Relaxed point defects in ScNi4P2 (P42/mnm)

Each is one defect in a periodic cell, named by the atoms that it adds and removes. Nearby atoms may have rearranged, and its site needn't be the most stable one. Unless it was free, the lattice is the bulk crystal's, which may come from another functional.

One interstitial H atom (HNi16P8Sc4), relaxed in LDA with the lattice free:
29
Lattice="0 0 -6.9739 -6.8413 0 10.4609 0 6.8413 -10.4609" pbc="T T T"
Ni -0.551 4.64 -12.184
Ni -2.286 6.282 -12.201
P -1.913 4.929 -10.456
Ni -0.552 4.573 -8.716
Ni -2.288 6.269 -8.729
Ni -1.213 2.868 -7.001
P -1.93 4.962 -6.982
Ni -3.991 5.715 -6.97
P -1.535 1.489 -5.229
Sc -3.419 3.427 -5.232
P -5.332 5.34 -5.243
Ni -2.843 1.131 -3.483
Ni -1.146 2.867 -3.496
Ni -5.621 3.978 -3.514
Ni -3.978 5.712 -3.497
P -1.502 1.506 -1.756
Sc -3.415 3.419 -1.745
P -5.298 5.357 -1.742
Sc 0 0 -0.005
Ni -2.855 1.134 -0.01
P -4.921 1.917 0.005
Ni -5.687 3.979 -0.009
Ni -4.545 0.577 1.732
Ni -6.281 2.273 1.745
P -4.903 1.884 3.479
H -6.837 3.423 4.355
Ni -4.548 0.564 5.234
Ni -6.282 2.206 5.251
Sc -6.833 0.004 6.969
